Relaxed structures: Ni(001) on N-ended MoN(11−20) (δ-MoN structure)

The metal film is strained to fit the substrate, and the learned potential PET-MAD placed it. DFT then relaxed the substrate's upper half and the film's two nearest planes, with the rest of the film rigid.

The substrate's slab alone (48 Mo and 48 N atoms), relaxed in r2SCAN+rVV10:
96
Lattice="0 -5.6299 0 19.8265 0 0 0 0 25.3432" pbc="T T F"
N 1.543 -4.289 5.5
N 6.487 -4.289 5.532
N 11.457 -4.289 5.5
N 16.401 -4.289 5.532
N 3.425 -1.473 5.532
N 8.369 -1.473 5.5
N 13.339 -1.473 5.532
N 18.282 -1.473 5.5
Mo 0.164 -2.909 5.664
Mo 5.072 -2.859 5.676
Mo 10.077 -2.909 5.664
Mo 14.985 -2.859 5.676
Mo 9.75 -0.094 5.665
Mo 19.663 -0.094 5.665
Mo 4.842 -0.044 5.676
Mo 14.755 -0.044 5.676
Mo 2.514 -5.617 6.649
Mo 12.428 -5.617 6.649
Mo 7.398 -2.8 6.65
Mo 17.311 -2.8 6.65
N 4.072 -4.188 6.888
N 13.986 -4.188 6.888
N 9.051 -4.133 6.86
N 18.964 -4.133 6.86
Mo 2.448 -2.816 6.882
Mo 12.362 -2.816 6.882
N 5.84 -1.372 6.889
N 15.754 -1.372 6.889
N 0.861 -1.318 6.861
N 10.774 -1.318 6.861
Mo 7.464 -0.001 6.88
Mo 17.377 -0.001 6.88
Mo 9.777 -5.621 8.288
Mo 19.691 -5.621 8.288
N 1.652 -4.354 8.288
N 11.565 -4.354 8.288
N 6.608 -4.176 8.288
N 16.521 -4.176 8.288
Mo 0.136 -2.806 8.288
Mo 4.957 -2.835 8.288
Mo 10.049 -2.806 8.288
Mo 14.87 -2.835 8.288
N 8.261 -1.539 8.288
N 18.174 -1.539 8.288
N 3.305 -1.361 8.288
N 13.219 -1.361 8.288
Mo 4.957 -0.02 8.288
Mo 14.87 -0.02 8.288
Mo 7.503 -5.621 9.601
Mo 17.416 -5.621 9.601
Mo 2.41 -2.806 9.601
Mo 12.324 -2.806 9.601
N 4.138 -4.174 9.745
N 14.052 -4.174 9.745
N 5.775 -1.36 9.745
N 15.688 -1.36 9.745
Mo 2.595 -5.625 9.761
Mo 12.508 -5.625 9.761
N 9.151 -4.188 9.776
N 19.064 -4.188 9.776
Mo 7.319 -2.81 9.761
Mo 17.232 -2.81 9.761
N 0.763 -1.373 9.776
N 10.676 -1.373 9.776
N 6.638 -4.322 11.148
N 16.551 -4.322 11.148
N 3.276 -1.507 11.148
N 13.189 -1.507 11.148
Mo 0.043 -5.607 11.199
Mo 4.801 -5.565 11.221
Mo 9.956 -5.607 11.199
Mo 14.714 -5.565 11.221
Mo 5.114 -2.75 11.222
Mo 9.872 -2.796 11.2
Mo 15.027 -2.75 11.222
Mo 19.785 -2.796 11.2
N 0.992 -4.233 12.443
N 10.905 -4.233 12.443
N 8.924 -1.418 12.44
N 18.837 -1.418 12.44
N 3.951 -4.158 12.51
N 13.864 -4.158 12.51
Mo 2.442 -2.831 12.482
Mo 7.405 -2.824 12.497
Mo 12.355 -2.831 12.482
Mo 17.318 -2.824 12.497
N 5.964 -1.344 12.51
N 15.877 -1.344 12.51
Mo 2.511 -0.008 12.497
Mo 7.473 -0.017 12.481
Mo 12.424 -0.008 12.497
Mo 17.386 -0.017 12.481
N 7.581 -4.263 13.701
N 17.495 -4.263 13.701
N 2.334 -1.447 13.702
N 12.248 -1.447 13.702

The strained film alone (72 Ni atoms), relaxed in r2SCAN+rVV10:
72
Lattice="0 -5.6299 0 19.8265 0 0 0 0 25.3432" pbc="T T F"
Ni 12.389 -5.327 15.955
Ni 17.896 -5.014 15.955
Ni 3.577 -4.702 15.955
Ni 9.084 -4.389 15.955
Ni 14.592 -4.076 15.955
Ni 0.273 -3.763 15.955
Ni 5.78 -3.451 15.955
Ni 11.287 -3.138 15.955
Ni 16.795 -2.825 15.955
Ni 2.476 -2.512 15.955
Ni 7.983 -2.199 15.955
Ni 13.49 -1.887 15.955
Ni 18.998 -1.574 15.955
Ni 4.678 -1.261 15.955
Ni 10.186 -0.948 15.955
Ni 15.693 -0.636 15.955
Ni 1.374 -0.323 15.955
Ni 6.881 -0.01 15.955
Ni 19.548 -5.484 17.594
Ni 5.229 -5.171 17.594
Ni 10.737 -4.858 17.594
Ni 16.244 -4.545 17.594
Ni 1.925 -4.233 17.594
Ni 7.432 -3.92 17.594
Ni 12.939 -3.607 17.594
Ni 18.447 -3.294 17.594
Ni 4.128 -2.982 17.594
Ni 9.635 -2.669 17.594
Ni 15.142 -2.356 17.594
Ni 0.823 -2.043 17.594
Ni 6.331 -1.73 17.594
Ni 11.838 -1.418 17.594
Ni 17.345 -1.105 17.594
Ni 3.026 -0.792 17.594
Ni 8.534 -0.479 17.594
Ni 14.041 -0.167 17.594
Ni 12.387 -5.329 19.331
Ni 17.895 -5.016 19.331
Ni 3.576 -4.703 19.331
Ni 9.083 -4.39 19.331
Ni 14.59 -4.078 19.331
Ni 0.271 -3.765 19.331
Ni 5.779 -3.452 19.331
Ni 11.286 -3.139 19.331
Ni 16.793 -2.826 19.331
Ni 2.474 -2.514 19.331
Ni 7.982 -2.201 19.331
Ni 13.489 -1.888 19.331
Ni 18.996 -1.575 19.331
Ni 4.677 -1.263 19.331
Ni 10.185 -0.95 19.331
Ni 15.692 -0.637 19.331
Ni 1.373 -0.324 19.331
Ni 6.88 -0.012 19.331
Ni 19.547 -5.485 21.064
Ni 5.228 -5.172 21.064
Ni 10.735 -4.86 21.064
Ni 16.243 -4.547 21.064
Ni 1.923 -4.234 21.064
Ni 7.431 -3.921 21.064
Ni 12.938 -3.608 21.064
Ni 18.446 -3.296 21.064
Ni 4.126 -2.983 21.064
Ni 9.634 -2.67 21.064
Ni 15.141 -2.357 21.064
Ni 0.822 -2.045 21.064
Ni 6.329 -1.732 21.064
Ni 11.837 -1.419 21.064
Ni 17.344 -1.106 21.064
Ni 3.025 -0.794 21.064
Ni 8.532 -0.481 21.064
Ni 14.04 -0.168 21.064
